Relaxed point defects in Ti3MoC3 (Cmcm)

Each is one defect in a periodic cell, named by the atoms that it adds and removes. Nearby atoms may have rearranged, and its site needn't be the most stable one. Unless it was free, the lattice is the bulk crystal's, which may come from another functional.

Br in place of one C atom (BrC35Mo12Ti36), relaxed in r2SCAN:
84
Lattice="0 8.4305 4.3205 -8.6499 0 4.3205 4.325 -4.2152 8.641" pbc="T T T"
Ti -0.003 1.07 1.106
Ti 0 -0.994 3.247
Mo -0.005 3.263 3.247
Ti -2.07 1.077 3.255
C 0 1.109 3.256
C -2.173 3.151 3.258
Ti -2.07 -1.066 5.403
C -0.009 -1.09 5.409
Ti 2.055 -1.066 5.404
Mo -4.323 0.895 5.409
Ti 0.003 1.011 5.408
C -6.48 1.051 5.415
C -2.166 1.052 5.405
Ti -6.363 3.114 5.401
C -4.308 3.088 5.393
Ti -2.255 3.136 5.398
Mo 0.002 5.119 5.41
Ti -4.311 5.202 5.399
C -2.158 5.266 5.402
Ti -2.086 7.359 5.422
C -0.007 7.338 5.471
Mo -0.006 3.295 7.493
Ti -6.39 5.293 7.549
C -4.326 5.33 7.548
Ti 2.242 -3.138 7.564
C 2.149 -1.058 7.553
C -6.488 -1.047 7.564
C -2.163 -1.047 7.559
Ti -0.001 -0.996 7.56
Mo -4.32 -0.907 7.562
Ti -6.58 1.075 7.571
Ti -2.066 1.077 7.559
C 0.002 1.116 7.56
Ti 2.07 1.08 7.565
C -6.474 3.153 7.57
Ti -4.322 3.202 7.553
C -2.154 3.165 7.555
C 2.165 3.171 7.553
Ti -2.261 5.295 7.556
C -6.49 7.384 7.565
C -2.171 7.382 7.563
Mo -4.32 7.517 7.618
C -2.174 -3.151 9.716
Mo 0.025 -3.244 9.737
C 2.159 -3.165 9.732
Ti -2.062 -1.068 9.72
C -0.008 -1.102 9.722
Ti 2.045 -1.09 9.725
Mo -4.32 0.9 9.706
Ti -0.014 0.993 9.72
C 2.208 1.038 9.721
C -6.474 1.053 9.722
C -2.168 1.053 9.716
Ti -6.396 3.147 9.698
C -4.317 3.12 9.653
Ti -2.235 3.147 9.699
Ti 1.875 3.219 9.723
Mo -0.032 5.197 9.705
C -6.499 5.273 9.714
Ti -4.324 5.268 9.693
C -2.16 5.273 9.709
C 2.168 5.282 9.718
Ti -6.576 7.36 9.742
Ti -4.32 3.247 11.675
C -4.328 -3.117 11.896
Ti -2.249 -3.14 11.886
C -2.15 -1.063 11.873
Mo -4.328 -0.964 11.883
Ti 0.001 -1.01 11.884
Ti -2.072 1.069 11.885
C 0 1.106 11.882
Ti 2.072 1.07 11.877
C -2.168 3.169 11.868
Mo 0.001 3.246 11.878
C 2.167 3.167 11.892
Ti -6.396 5.299 11.874
C -4.324 5.326 11.862
Ti -2.25 5.3 11.873
C -2.205 1.032 14.04
Br -4.327 2.963 14.042
Ti -1.882 3.221 14.031
Ti -4.326 5.473 14.033
Mo -4.324 0.467 14.052
Ti -4.328 3.249 16.408
